Relaxed structures from a DFT study of an adlayer of atomic Ni on Si-terminated NiSi2(111)

They can include metastable forms and reference structures, such as a clean host or a free molecule. Learned potentials proposed many of the starting structures, and made any amorphous part.

A slab (Ni42Si72), relaxed in rev-vdW-DF2 with the first 54 atoms held:
114
Lattice="11.5344 0 0 -5.7672 9.9891 0 0 0 27.5" pbc="T T F"
Si 0 2.22 6
Si 3.845 2.22 6
Si 7.69 2.22 6
Si -1.922 5.55 6
Si 1.922 5.55 6
Si 5.767 5.55 6
Si -3.845 8.879 6
Si 0 8.879 6
Si 3.845 8.879 6
Ni 1.922 1.11 6.785
Ni 5.767 1.11 6.785
Ni 9.612 1.11 6.785
Ni 0 4.44 6.785
Ni 3.845 4.44 6.785
Ni 7.69 4.44 6.785
Ni -1.922 7.769 6.785
Ni 1.922 7.769 6.785
Ni 5.767 7.769 6.785
Si 0 0 7.57
Si 3.845 0 7.57
Si 7.69 0 7.57
Si -1.922 3.33 7.57
Si 1.922 3.33 7.57
Si 5.767 3.33 7.57
Si -3.845 6.659 7.57
Si 0 6.659 7.57
Si 3.845 6.659 7.57
Si 1.922 1.11 9.139
Si 5.767 1.11 9.139
Si 9.612 1.11 9.139
Si 0 4.44 9.139
Si 3.845 4.44 9.139
Si 7.69 4.44 9.139
Si -1.922 7.769 9.139
Si 1.922 7.769 9.139
Si 5.767 7.769 9.139
Ni 0 0 9.924
Ni 3.845 0 9.924
Ni 7.69 0 9.924
Ni -1.922 3.33 9.924
Ni 1.922 3.33 9.924
Ni 5.767 3.33 9.924
Ni -3.845 6.659 9.924
Ni 0 6.659 9.924
Ni 3.845 6.659 9.924
Si 0 2.22 10.709
Si 3.845 2.22 10.709
Si 7.69 2.22 10.709
Si -1.922 5.55 10.709
Si 1.922 5.55 10.709
Si 5.767 5.55 10.709
Si -3.845 8.879 10.709
Si 0 8.879 10.709
Si 3.845 8.879 10.709
Si -1.876 3.334 12.28
Si 1.928 3.32 12.28
Si 5.786 3.324 12.264
Si 0.013 6.633 12.28
Si 3.849 6.639 12.269
Si -3.813 6.657 12.285
Si -5.734 9.986 12.287
Si -1.919 9.968 12.28
Si 1.947 9.972 12.263
Ni 3.855 2.211 13.031
Ni 7.734 2.218 13.007
Ni 5.786 5.544 13.017
Ni 0.021 8.851 13.035
Ni 3.871 8.861 13.019
Ni 0.028 2.202 13.11
Ni -1.905 5.545 13.111
Ni 1.941 5.534 13.097
Ni -3.829 8.865 13.099
Si 5.798 1.103 13.818
Si 1.955 1.087 13.945
Si 9.634 1.096 13.891
Si 0.019 4.425 13.924
Si 3.862 4.425 13.902
Si 7.71 4.425 13.895
Si -1.904 7.767 13.946
Si 1.94 7.751 13.904
Si 5.787 7.752 13.891
Si 3.914 2.193 15.334
Si 7.706 2.193 15.31
Si 5.781 5.491 15.298
Si 0.037 8.906 15.342
Si 3.833 8.869 15.298
Si 0.041 2.183 15.513
Si 1.959 5.541 15.501
Si -1.905 5.551 15.513
Si -3.824 8.856 15.52
Ni 5.816 1.108 16.049
Ni 9.66 1.08 16.184
Ni 3.86 4.439 16.211
Ni 7.719 4.436 16.191
Ni 1.96 7.739 16.218
Ni 5.764 7.729 16.184
Ni 1.957 1.052 16.268
Ni 0.026 4.42 16.264
Ni -1.925 7.776 16.27
Si -1.857 3.33 16.998
Si 1.893 3.334 17.003
Si 0.017 6.579 16.999
Si -3.805 6.662 17.01
Si -5.712 9.97 17.009
Si 3.841 6.621 17.087
Si 3.96 0.029 17.443
Ni 7.79 2.232 17.509
Ni 3.795 2.278 17.534
Ni 5.805 5.511 17.496
Ni 0.054 8.747 17.544
Ni 3.867 8.875 17.495
Si 7.689 0 17.898
Si 5.811 3.271 17.896
Ni 5.778 1.079 18.492

A slab (Ni45Si72), relaxed in rev-vdW-DF2 with the first 54 atoms held:
117
Lattice="11.5344 0 0 -5.7672 9.9891 0 0 0 27.5" pbc="T T F"
Si 0 2.22 6
Si 3.845 2.22 6
Si 7.69 2.22 6
Si -1.922 5.55 6
Si 1.922 5.55 6
Si 5.767 5.55 6
Si -3.845 8.879 6
Si 0 8.879 6
Si 3.845 8.879 6
Ni 1.922 1.11 6.785
Ni 5.767 1.11 6.785
Ni 9.612 1.11 6.785
Ni 0 4.44 6.785
Ni 3.845 4.44 6.785
Ni 7.69 4.44 6.785
Ni -1.922 7.769 6.785
Ni 1.922 7.769 6.785
Ni 5.767 7.769 6.785
Si 0 0 7.57
Si 3.845 0 7.57
Si 7.69 0 7.57
Si -1.922 3.33 7.57
Si 1.922 3.33 7.57
Si 5.767 3.33 7.57
Si -3.845 6.659 7.57
Si 0 6.659 7.57
Si 3.845 6.659 7.57
Si 1.922 1.11 9.139
Si 5.767 1.11 9.139
Si 9.612 1.11 9.139
Si 0 4.44 9.139
Si 3.845 4.44 9.139
Si 7.69 4.44 9.139
Si -1.922 7.769 9.139
Si 1.922 7.769 9.139
Si 5.767 7.769 9.139
Ni 0 0 9.924
Ni 3.845 0 9.924
Ni 7.69 0 9.924
Ni -1.922 3.33 9.924
Ni 1.922 3.33 9.924
Ni 5.767 3.33 9.924
Ni -3.845 6.659 9.924
Ni 0 6.659 9.924
Ni 3.845 6.659 9.924
Si 0 2.22 10.709
Si 3.845 2.22 10.709
Si 7.69 2.22 10.709
Si -1.922 5.55 10.709
Si 1.922 5.55 10.709
Si 5.767 5.55 10.709
Si -3.845 8.879 10.709
Si 0 8.879 10.709
Si 3.845 8.879 10.709
Si 3.864 0.007 12.276
Si -1.909 3.32 12.268
Si 1.942 3.318 12.29
Si 5.771 3.31 12.276
Si -3.825 6.648 12.274
Si 3.856 6.643 12.281
Si 0.015 6.653 12.268
Si -5.748 9.987 12.281
Si 1.933 9.983 12.261
Ni 7.707 2.21 13.042
Ni -1.897 5.535 13.038
Ni 5.792 5.521 13.037
Ni -3.808 8.871 13.037
Ni 0.017 8.869 13.042
Ni 3.848 8.878 13.045
Ni 0.007 2.222 13.062
Ni 3.86 2.211 13.112
Ni 1.924 5.542 13.062
Si 1.936 1.096 13.927
Si 5.786 1.099 13.915
Si 9.624 1.095 13.941
Si 3.864 4.434 13.927
Si 7.71 4.431 13.916
Si -1.905 7.756 13.917
Si 1.941 7.766 13.941
Si 5.785 7.759 13.853
Si 0.013 4.432 13.959
Si 7.732 2.209 15.334
Si -1.913 5.544 15.335
Si 5.793 5.574 15.35
Si -3.853 8.845 15.35
Si 0.031 8.848 15.334
Si -0.002 2.187 15.36
Si 1.95 5.568 15.36
Si 3.881 8.858 15.355
Si 3.858 2.212 15.521
Ni 5.792 7.755 16.089
Ni 1.954 1.11 16.23
Ni 5.79 1.097 16.227
Ni 3.86 4.412 16.23
Ni 7.727 4.41 16.213
Ni -1.878 7.752 16.213
Ni 9.61 1.125 16.264
Ni 0.02 4.428 16.292
Ni 1.908 7.763 16.264
Si 3.861 0.059 17.077
Si 2.003 3.284 17.114
Si 5.724 3.287 17.077
Si -1.901 3.301 17.328
Si 0.036 6.655 17.328
Si 1.953 9.972 17.378
Ni 7.66 2.217 17.536
Ni 5.787 5.476 17.541
Ni -1.931 5.554 17.528
Ni -3.772 8.899 17.541
Ni -0.013 8.906 17.536
Ni 3.872 8.864 17.528
Ni 0.06 2.174 17.554
Ni 1.992 5.52 17.554
Si 7.665 6.674 17.877
Si 3.909 6.644 17.98
Si -5.722 9.941 17.98
Ni 5.8 7.75 18.603

A slab (Ni45Si72), relaxed in rev-vdW-DF2 with the first 54 atoms held:
117
Lattice="11.5344 0 0 -5.7672 9.9891 0 0 0 27.5" pbc="T T F"
Si 0 2.22 6
Si 3.845 2.22 6
Si 7.69 2.22 6
Si -1.922 5.55 6
Si 1.922 5.55 6
Si 5.767 5.55 6
Si -3.845 8.879 6
Si 0 8.879 6
Si 3.845 8.879 6
Ni 1.922 1.11 6.785
Ni 5.767 1.11 6.785
Ni 9.612 1.11 6.785
Ni 0 4.44 6.785
Ni 3.845 4.44 6.785
Ni 7.69 4.44 6.785
Ni -1.922 7.769 6.785
Ni 1.922 7.769 6.785
Ni 5.767 7.769 6.785
Si 0 0 7.57
Si 3.845 0 7.57
Si 7.69 0 7.57
Si -1.922 3.33 7.57
Si 1.922 3.33 7.57
Si 5.767 3.33 7.57
Si -3.845 6.659 7.57
Si 0 6.659 7.57
Si 3.845 6.659 7.57
Si 1.922 1.11 9.139
Si 5.767 1.11 9.139
Si 9.612 1.11 9.139
Si 0 4.44 9.139
Si 3.845 4.44 9.139
Si 7.69 4.44 9.139
Si -1.922 7.769 9.139
Si 1.922 7.769 9.139
Si 5.767 7.769 9.139
Ni 0 0 9.924
Ni 3.845 0 9.924
Ni 7.69 0 9.924
Ni -1.922 3.33 9.924
Ni 1.922 3.33 9.924
Ni 5.767 3.33 9.924
Ni -3.845 6.659 9.924
Ni 0 6.659 9.924
Ni 3.845 6.659 9.924
Si 0 2.22 10.709
Si 3.845 2.22 10.709
Si 7.69 2.22 10.709
Si -1.922 5.55 10.709
Si 1.922 5.55 10.709
Si 5.767 5.55 10.709
Si -3.845 8.879 10.709
Si 0 8.879 10.709
Si 3.845 8.879 10.709
Si -1.904 3.342 12.282
Si 1.931 3.312 12.272
Si 5.795 3.325 12.277
Si -0.008 6.641 12.28
Si -3.813 6.663 12.301
Si 3.872 6.653 12.278
Si -5.73 9.987 12.282
Si -1.916 9.972 12.264
Si 1.94 9.987 12.271
Ni 3.871 2.194 13.026
Ni 7.722 2.216 13.036
Ni 1.929 5.533 13.022
Ni 5.8 5.545 13.044
Ni 0.007 8.873 13.023
Ni 3.876 8.888 13.021
Ni 0.007 2.217 13.061
Ni -1.914 5.538 13.129
Ni -3.812 8.883 13.107
Si 1.946 7.764 13.835
Si 1.946 1.114 13.939
Si 5.791 1.1 13.893
Si 9.629 1.096 13.944
Si 3.864 4.425 13.851
Si 5.793 7.77 13.902
Si 0.009 4.447 13.972
Si 7.698 4.432 13.969
Si -1.896 7.757 13.957
Si 3.895 2.24 15.336
Si 7.686 2.19 15.337
Si 1.95 5.532 15.327
Si 0.065 8.871 15.323
Si 3.846 8.854 15.334
Si 0.017 2.237 15.358
Si 5.729 5.532 15.37
Si -3.806 8.897 15.517
Si -1.926 5.515 15.569
Ni 3.842 4.405 16.094
Ni 1.937 7.753 16.067
Ni 5.802 1.079 16.172
Ni 5.836 7.795 16.174
Ni 1.943 1.123 16.256
Ni 9.628 1.093 16.258
Ni 7.668 4.406 16.29
Ni -0.029 4.459 16.302
Ni -1.894 7.726 16.282
Si -3.794 6.685 17.017
Si -1.915 3.344 17.145
Si -1.982 9.941 17.093
Si -5.693 9.956 17.113
Si 0.071 6.688 17.418
Ni 3.929 2.145 17.534
Ni 7.679 2.184 17.534
Ni 1.969 5.508 17.503
Ni 3.942 8.81 17.54
Ni -0.047 8.922 17.524
Ni 0.049 2.218 17.552
Ni 5.807 5.667 17.579
Si 5.795 3.417 17.819
Si 1.977 9.919 17.777
Si 2.018 3.295 17.861
Si 3.861 6.643 18.261
Ni 1.901 7.759 18.539
Ni 3.898 4.403 18.596

A slab (Ni45Si72), relaxed in rev-vdW-DF2 with the first 54 atoms held:
117
Lattice="11.5344 0 0 -5.7672 9.9891 0 0 0 27.5" pbc="T T F"
Si 0 2.22 6
Si 3.845 2.22 6
Si 7.69 2.22 6
Si -1.922 5.55 6
Si 1.922 5.55 6
Si 5.767 5.55 6
Si -3.845 8.879 6
Si 0 8.879 6
Si 3.845 8.879 6
Ni 1.922 1.11 6.785
Ni 5.767 1.11 6.785
Ni 9.612 1.11 6.785
Ni 0 4.44 6.785
Ni 3.845 4.44 6.785
Ni 7.69 4.44 6.785
Ni -1.922 7.769 6.785
Ni 1.922 7.769 6.785
Ni 5.767 7.769 6.785
Si 0 0 7.57
Si 3.845 0 7.57
Si 7.69 0 7.57
Si -1.922 3.33 7.57
Si 1.922 3.33 7.57
Si 5.767 3.33 7.57
Si -3.845 6.659 7.57
Si 0 6.659 7.57
Si 3.845 6.659 7.57
Si 1.922 1.11 9.139
Si 5.767 1.11 9.139
Si 9.612 1.11 9.139
Si 0 4.44 9.139
Si 3.845 4.44 9.139
Si 7.69 4.44 9.139
Si -1.922 7.769 9.139
Si 1.922 7.769 9.139
Si 5.767 7.769 9.139
Ni 0 0 9.924
Ni 3.845 0 9.924
Ni 7.69 0 9.924
Ni -1.922 3.33 9.924
Ni 1.922 3.33 9.924
Ni 5.767 3.33 9.924
Ni -3.845 6.659 9.924
Ni 0 6.659 9.924
Ni 3.845 6.659 9.924
Si 0 2.22 10.709
Si 3.845 2.22 10.709
Si 7.69 2.22 10.709
Si -1.922 5.55 10.709
Si 1.922 5.55 10.709
Si 5.767 5.55 10.709
Si -3.845 8.879 10.709
Si 0 8.879 10.709
Si 3.845 8.879 10.709
Si -1.905 3.319 12.271
Si 1.94 3.319 12.271
Si 5.785 3.319 12.271
Si -3.827 6.649 12.271
Si 0.018 6.649 12.271
Si 3.863 6.649 12.271
Si -5.749 9.978 12.271
Si -1.905 9.978 12.271
Si 1.94 9.978 12.271
Ni 0.019 2.207 13.056
Ni 3.864 2.207 13.056
Ni 7.709 2.207 13.056
Ni -1.903 5.537 13.056
Ni 1.942 5.537 13.056
Ni 5.787 5.537 13.056
Ni -3.825 8.866 13.056
Ni 0.019 8.866 13.056
Ni 3.864 8.866 13.056
Si 1.941 1.098 13.931
Si 5.786 1.098 13.931
Si 9.631 1.098 13.931
Si 0.018 4.428 13.93
Si 3.863 4.428 13.93
Si 7.708 4.428 13.931
Si -1.904 7.757 13.931
Si 1.941 7.757 13.931
Si 5.786 7.757 13.931
Si 0.02 2.207 15.345
Si 3.865 2.207 15.345
Si 7.71 2.207 15.345
Si -1.902 5.537 15.345
Si 1.942 5.537 15.345
Si 5.787 5.537 15.345
Si -3.825 8.866 15.345
Si 0.02 8.866 15.345
Si 3.865 8.866 15.345
Ni 1.946 1.095 16.258
Ni 5.791 1.095 16.258
Ni 9.636 1.095 16.258
Ni 0.024 4.425 16.258
Ni 3.869 4.425 16.258
Ni 7.714 4.426 16.258
Ni -1.899 7.755 16.258
Ni 1.947 7.755 16.258
Ni 5.791 7.755 16.257
Si -1.892 3.31 17.371
Si 1.952 3.31 17.369
Si 5.797 3.31 17.368
Si -3.815 6.64 17.371
Si 0.03 6.64 17.37
Si 3.875 6.64 17.371
Si -5.737 9.97 17.372
Si -1.893 9.97 17.368
Si 1.952 9.97 17.371
Ni 0.031 2.2 17.536
Ni 3.876 2.2 17.535
Ni 7.721 2.2 17.535
Ni -1.891 5.53 17.536
Ni 1.954 5.53 17.535
Ni 5.799 5.53 17.535
Ni -3.813 8.859 17.536
Ni 0.031 8.859 17.535
Ni 3.877 8.859 17.536

A slab (Ni45Si72), relaxed in rev-vdW-DF2 with the first 54 atoms held:
117
Lattice="11.5344 0 0 -5.7672 9.9891 0 0 0 27.5" pbc="T T F"
Si 0 2.22 6
Si 3.845 2.22 6
Si 7.69 2.22 6
Si -1.922 5.55 6
Si 1.922 5.55 6
Si 5.767 5.55 6
Si -3.845 8.879 6
Si 0 8.879 6
Si 3.845 8.879 6
Ni 1.922 1.11 6.785
Ni 5.767 1.11 6.785
Ni 9.612 1.11 6.785
Ni 0 4.44 6.785
Ni 3.845 4.44 6.785
Ni 7.69 4.44 6.785
Ni -1.922 7.769 6.785
Ni 1.922 7.769 6.785
Ni 5.767 7.769 6.785
Si 0 0 7.57
Si 3.845 0 7.57
Si 7.69 0 7.57
Si -1.922 3.33 7.57
Si 1.922 3.33 7.57
Si 5.767 3.33 7.57
Si -3.845 6.659 7.57
Si 0 6.659 7.57
Si 3.845 6.659 7.57
Si 1.922 1.11 9.139
Si 5.767 1.11 9.139
Si 9.612 1.11 9.139
Si 0 4.44 9.139
Si 3.845 4.44 9.139
Si 7.69 4.44 9.139
Si -1.922 7.769 9.139
Si 1.922 7.769 9.139
Si 5.767 7.769 9.139
Ni 0 0 9.924
Ni 3.845 0 9.924
Ni 7.69 0 9.924
Ni -1.922 3.33 9.924
Ni 1.922 3.33 9.924
Ni 5.767 3.33 9.924
Ni -3.845 6.659 9.924
Ni 0 6.659 9.924
Ni 3.845 6.659 9.924
Si 0 2.22 10.709
Si 3.845 2.22 10.709
Si 7.69 2.22 10.709
Si -1.922 5.55 10.709
Si 1.922 5.55 10.709
Si 5.767 5.55 10.709
Si -3.845 8.879 10.709
Si 0 8.879 10.709
Si 3.845 8.879 10.709
Si 0.018 0 12.274
Si -1.905 3.338 12.292
Si 1.933 3.324 12.274
Si 5.788 3.316 12.261
Si -3.809 6.639 12.29
Si 0.001 6.64 12.292
Si 3.853 6.644 12.274
Si -1.9 9.978 12.261
Si 1.926 9.987 12.261
Ni 3.867 2.207 13.042
Ni 5.786 5.521 13.036
Ni -3.811 8.877 13.036
Ni 3.844 8.88 13.01
Ni 0.016 2.214 13.057
Ni 7.708 2.212 13.05
Ni -1.901 5.537 13.142
Ni 1.935 5.539 13.057
Ni 0.016 8.867 13.05
Si 5.773 7.766 13.824
Si 1.947 1.104 13.922
Si 5.783 1.101 13.928
Si 9.625 1.094 13.911
Si 3.862 4.421 13.922
Si 1.943 7.766 13.911
Si 0.022 4.427 13.964
Si 7.705 4.438 13.964
Si -1.913 7.757 13.964
Si 3.858 2.212 15.343
Si 7.699 2.209 15.341
Si 5.755 5.566 15.332
Si -3.865 8.881 15.332
Si 0.014 8.876 15.341
Si 3.868 8.866 15.317
Si 0.033 2.168 15.356
Si 1.984 5.547 15.356
Si -1.897 5.535 15.58
Ni 5.778 7.763 16.047
Ni 1.961 1.121 16.236
Ni 9.612 1.109 16.203
Ni 3.854 4.4 16.236
Ni 1.923 7.77 16.203
Ni 5.795 1.094 16.263
Ni 0.046 4.413 16.297
Ni 7.729 4.454 16.293
Ni -1.915 7.728 16.293
Si -1.892 3.356 17.099
Si -0.007 6.62 17.1
Si 1.941 3.319 17.328
Si 5.801 3.309 17.327
Si -1.887 9.97 17.328
Si 7.641 6.687 17.421
Si 1.967 9.963 17.391
Ni 3.878 2.2 17.549
Ni 7.738 2.216 17.537
Ni 5.755 5.501 17.506
Ni 0.028 8.84 17.537
Ni -3.808 8.914 17.506
Ni 3.877 8.861 17.501
Ni 0.003 2.18 17.556
Ni 1.959 5.566 17.556
Si 3.884 6.659 17.994
Si -5.746 9.956 17.994
Ni 5.82 7.739 18.55

A slab (Ni48Si72), relaxed in rev-vdW-DF2 with the first 54 atoms held:
120
Lattice="11.5344 0 0 -5.7672 9.9891 0 0 0 27.5" pbc="T T F"
Si 0 2.22 6
Si 3.845 2.22 6
Si 7.69 2.22 6
Si -1.922 5.55 6
Si 1.922 5.55 6
Si 5.767 5.55 6
Si -3.845 8.879 6
Si 0 8.879 6
Si 3.845 8.879 6
Ni 1.922 1.11 6.785
Ni 5.767 1.11 6.785
Ni 9.612 1.11 6.785
Ni 0 4.44 6.785
Ni 3.845 4.44 6.785
Ni 7.69 4.44 6.785
Ni -1.922 7.769 6.785
Ni 1.922 7.769 6.785
Ni 5.767 7.769 6.785
Si 0 0 7.57
Si 3.845 0 7.57
Si 7.69 0 7.57
Si -1.922 3.33 7.57
Si 1.922 3.33 7.57
Si 5.767 3.33 7.57
Si -3.845 6.659 7.57
Si 0 6.659 7.57
Si 3.845 6.659 7.57
Si 1.922 1.11 9.139
Si 5.767 1.11 9.139
Si 9.612 1.11 9.139
Si 0 4.44 9.139
Si 3.845 4.44 9.139
Si 7.69 4.44 9.139
Si -1.922 7.769 9.139
Si 1.922 7.769 9.139
Si 5.767 7.769 9.139
Ni 0 0 9.924
Ni 3.845 0 9.924
Ni 7.69 0 9.924
Ni -1.922 3.33 9.924
Ni 1.922 3.33 9.924
Ni 5.767 3.33 9.924
Ni -3.845 6.659 9.924
Ni 0 6.659 9.924
Ni 3.845 6.659 9.924
Si 0 2.22 10.709
Si 3.845 2.22 10.709
Si 7.69 2.22 10.709
Si -1.922 5.55 10.709
Si 1.922 5.55 10.709
Si 5.767 5.55 10.709
Si -3.845 8.879 10.709
Si 0 8.879 10.709
Si 3.845 8.879 10.709
Si 0.017 0 12.281
Si 7.714 0.002 12.291
Si -1.906 3.33 12.281
Si 1.927 3.32 12.268
Si 5.791 3.331 12.291
Si 0.005 6.649 12.268
Si -3.828 6.659 12.281
Si 3.869 6.661 12.291
Si -1.918 9.979 12.268
Ni 3.851 2.209 13.021
Ni 1.929 5.539 13.021
Ni 0.006 8.868 13.021
Ni 0.013 2.216 13.055
Ni 7.724 2.227 13.059
Ni -1.909 5.546 13.056
Ni 5.801 5.556 13.059
Ni -3.832 8.876 13.055
Ni 3.879 8.886 13.059
Si 1.94 1.109 13.943
Si 5.784 1.106 13.871
Si 0.018 4.439 13.943
Si 3.862 4.435 13.871
Si -1.904 7.769 13.943
Si 1.939 7.765 13.872
Si 9.631 1.108 13.977
Si 7.708 4.437 13.977
Si 5.786 7.767 13.977
Si 3.871 2.221 15.334
Si 1.949 5.551 15.334
Si 0.027 8.881 15.334
Si 0.027 2.224 15.368
Si 7.671 2.197 15.393
Si 5.749 5.527 15.393
Si -1.896 5.554 15.368
Si -3.818 8.884 15.368
Si 3.826 8.856 15.393
Ni 5.751 1.083 16.105
Ni 3.828 4.413 16.105
Ni 1.906 7.743 16.105
Ni 1.947 1.108 16.24
Ni 0.025 4.438 16.241
Ni -1.898 7.768 16.241
Ni 9.653 1.116 16.286
Ni 7.73 4.446 16.286
Ni 5.808 7.776 16.286
Si -1.897 3.326 17.294
Si -3.82 6.655 17.294
Si -5.742 9.985 17.296
Ni 3.903 2.232 17.52
Ni 1.981 5.562 17.52
Ni 0.058 8.892 17.52
Ni 0.064 2.239 17.569
Ni 7.708 2.212 17.595
Ni 5.785 5.542 17.595
Ni -1.858 5.568 17.568
Ni -3.781 8.898 17.568
Ni 3.863 8.872 17.595
Si 3.923 0.023 17.817
Si 2.001 3.352 17.817
Si 0.078 6.682 17.815
Si 7.746 0.014 18.194
Si 5.824 3.343 18.194
Si 3.901 6.673 18.194
Ni 5.789 1.103 18.649
Ni 3.867 4.432 18.649
Ni 1.944 7.762 18.649

A slab (Ni48Si72), relaxed in rev-vdW-DF2 with the first 54 atoms held:
120
Lattice="11.5344 0 0 -5.7672 9.9891 0 0 0 27.5" pbc="T T F"
Si 0 2.22 6
Si 3.845 2.22 6
Si 7.69 2.22 6
Si -1.922 5.55 6
Si 1.922 5.55 6
Si 5.767 5.55 6
Si -3.845 8.879 6
Si 0 8.879 6
Si 3.845 8.879 6
Ni 1.922 1.11 6.785
Ni 5.767 1.11 6.785
Ni 9.612 1.11 6.785
Ni 0 4.44 6.785
Ni 3.845 4.44 6.785
Ni 7.69 4.44 6.785
Ni -1.922 7.769 6.785
Ni 1.922 7.769 6.785
Ni 5.767 7.769 6.785
Si 0 0 7.57
Si 3.845 0 7.57
Si 7.69 0 7.57
Si -1.922 3.33 7.57
Si 1.922 3.33 7.57
Si 5.767 3.33 7.57
Si -3.845 6.659 7.57
Si 0 6.659 7.57
Si 3.845 6.659 7.57
Si 1.922 1.11 9.139
Si 5.767 1.11 9.139
Si 9.612 1.11 9.139
Si 0 4.44 9.139
Si 3.845 4.44 9.139
Si 7.69 4.44 9.139
Si -1.922 7.769 9.139
Si 1.922 7.769 9.139
Si 5.767 7.769 9.139
Ni 0 0 9.924
Ni 3.845 0 9.924
Ni 7.69 0 9.924
Ni -1.922 3.33 9.924
Ni 1.922 3.33 9.924
Ni 5.767 3.33 9.924
Ni -3.845 6.659 9.924
Ni 0 6.659 9.924
Ni 3.845 6.659 9.924
Si 0 2.22 10.709
Si 3.845 2.22 10.709
Si 7.69 2.22 10.709
Si -1.922 5.55 10.709
Si 1.922 5.55 10.709
Si 5.767 5.55 10.709
Si -3.845 8.879 10.709
Si 0 8.879 10.709
Si 3.845 8.879 10.709
Si 0.023 0 12.284
Si -1.909 3.34 12.286
Si 1.93 3.325 12.271
Si 5.799 3.332 12.284
Si -3.82 6.646 12.287
Si -0.008 6.639 12.288
Si 3.866 6.657 12.287
Si -1.908 9.972 12.271
Si 1.945 9.986 12.286
Ni 0.007 2.232 13.044
Ni 3.866 2.212 13.008
Ni 1.927 5.538 13.03
Ni -3.821 8.859 13.043
Ni 0.01 8.863 13.029
Ni 3.877 8.883 13.038
Ni 7.726 2.216 13.052
Ni -1.919 5.537 13.105
Ni 5.794 5.557 13.053
Si 1.943 1.108 13.87
Si 5.783 1.105 13.87
Si 3.861 4.429 13.872
Si 1.95 7.767 13.875
Si 9.643 1.101 13.961
Si 0.006 4.447 13.968
Si 7.7 4.432 13.973
Si -1.902 7.751 13.962
Si 5.787 7.777 13.96
Si 3.873 2.217 15.332
Si 1.966 5.548 15.347
Si 0.033 8.896 15.344
Si 0.048 2.206 15.368
Si 7.689 2.158 15.382
Si 5.723 5.557 15.385
Si -3.822 8.91 15.368
Si 3.863 8.875 15.379
Si -1.928 5.532 15.543
Ni 1.967 1.121 16.107
Ni 5.763 1.104 16.113
Ni 3.85 4.403 16.114
Ni 1.933 7.76 16.104
Ni 5.808 7.791 16.249
Ni 9.666 1.104 16.252
Ni 7.682 4.412 16.28
Ni -0.018 4.493 16.268
Ni -1.867 7.707 16.26
Si -1.905 3.381 17.133
Si -3.769 6.613 17.124
Si 0.083 6.681 17.407
Ni 3.884 2.215 17.528
Ni 1.961 5.479 17.544
Ni -0.019 8.91 17.54
Ni 7.747 2.211 17.591
Ni 0.011 2.282 17.57
Ni 5.808 5.576 17.592
Ni -3.768 8.82 17.569
Ni 3.887 8.882 17.597
Si 0.067 0.013 17.764
Si 1.952 3.31 18.122
Si 5.845 3.354 18.079
Si -1.906 9.977 18.118
Si 1.96 9.985 18.146
Si 3.88 6.658 18.157
Ni 1.918 1.081 18.608
Ni 5.803 1.125 18.647
Ni 3.9 4.428 18.647
Ni 1.918 7.743 18.576

A slab (Ni48Si72), relaxed in rev-vdW-DF2 with the first 54 atoms held:
120
Lattice="11.5344 0 0 -5.7672 9.9891 0 0 0 27.5" pbc="T T F"
Si 0 2.22 6
Si 3.845 2.22 6
Si 7.69 2.22 6
Si -1.922 5.55 6
Si 1.922 5.55 6
Si 5.767 5.55 6
Si -3.845 8.879 6
Si 0 8.879 6
Si 3.845 8.879 6
Ni 1.922 1.11 6.785
Ni 5.767 1.11 6.785
Ni 9.612 1.11 6.785
Ni 0 4.44 6.785
Ni 3.845 4.44 6.785
Ni 7.69 4.44 6.785
Ni -1.922 7.769 6.785
Ni 1.922 7.769 6.785
Ni 5.767 7.769 6.785
Si 0 0 7.57
Si 3.845 0 7.57
Si 7.69 0 7.57
Si -1.922 3.33 7.57
Si 1.922 3.33 7.57
Si 5.767 3.33 7.57
Si -3.845 6.659 7.57
Si 0 6.659 7.57
Si 3.845 6.659 7.57
Si 1.922 1.11 9.139
Si 5.767 1.11 9.139
Si 9.612 1.11 9.139
Si 0 4.44 9.139
Si 3.845 4.44 9.139
Si 7.69 4.44 9.139
Si -1.922 7.769 9.139
Si 1.922 7.769 9.139
Si 5.767 7.769 9.139
Ni 0 0 9.924
Ni 3.845 0 9.924
Ni 7.69 0 9.924
Ni -1.922 3.33 9.924
Ni 1.922 3.33 9.924
Ni 5.767 3.33 9.924
Ni -3.845 6.659 9.924
Ni 0 6.659 9.924
Ni 3.845 6.659 9.924
Si 0 2.22 10.709
Si 3.845 2.22 10.709
Si 7.69 2.22 10.709
Si -1.922 5.55 10.709
Si 1.922 5.55 10.709
Si 5.767 5.55 10.709
Si -3.845 8.879 10.709
Si 0 8.879 10.709
Si 3.845 8.879 10.709
Si -1.912 3.341 12.277
Si 1.921 3.318 12.278
Si 5.79 3.324 12.281
Si -3.82 6.657 12.289
Si 0.019 6.654 12.27
Si 3.861 6.651 12.295
Si -5.762 9.988 12.292
Si -1.916 9.983 12.27
Si 1.933 9.982 12.283
Ni 3.857 2.218 13.013
Ni 7.721 2.212 13.043
Ni 1.928 5.526 13.041
Ni 5.793 5.541 13.038
Ni -3.826 8.877 13.047
Ni -0.006 8.867 13.029
Ni 3.854 8.882 13.049
Ni -0.019 2.225 13.058
Ni -1.882 5.564 13.056
Si 1.932 1.12 13.863
Si 5.775 1.107 13.879
Si 3.875 4.429 13.903
Si 7.717 4.439 13.892
Si 1.923 7.758 13.861
Si 5.782 7.758 13.914
Si 9.612 1.088 14.011
Si 0.016 4.436 14
Si -1.919 7.784 13.998
Si -0.019 2.197 15.38
Si 3.869 2.22 15.355
Si 7.688 2.174 15.378
Si 1.979 5.506 15.37
Si 5.793 5.532 15.402
Si -1.901 5.576 15.374
Si 3.862 8.843 15.396
Si -3.858 8.897 15.387
Si 0.008 8.892 15.357
Ni 5.755 1.101 16.113
Ni 1.944 1.163 16.085
Ni 3.891 4.395 16.148
Ni 7.738 4.413 16.125
Ni 1.909 7.722 16.079
Ni 5.801 7.735 16.156
Ni -1.917 7.799 16.334
Ni 9.606 1.071 16.357
Ni 0.022 4.429 16.351
Si -1.805 3.252 17.488
Si -0.078 6.599 17.456
Ni 0.215 8.8 17.547
Ni 0.142 2.119 17.569
Ni 3.738 2.098 17.569
Ni 7.669 2.388 17.576
Ni -2.053 5.507 17.56
Ni 5.939 5.454 17.628
Ni 1.984 5.719 17.569
Ni 3.666 8.725 17.598
Ni -3.855 9.142 17.575
Si 1.933 3.463 17.82
Si -3.819 6.904 17.859
Si -1.747 9.843 17.905
Si 7.767 0.175 17.965
Si 5.544 9.928 17.967
Si 5.657 3.244 18.163
Si 3.996 6.572 18.266
Ni 5.802 1.057 18.616
Ni 3.816 4.397 18.643
Ni 5.803 7.817 18.64
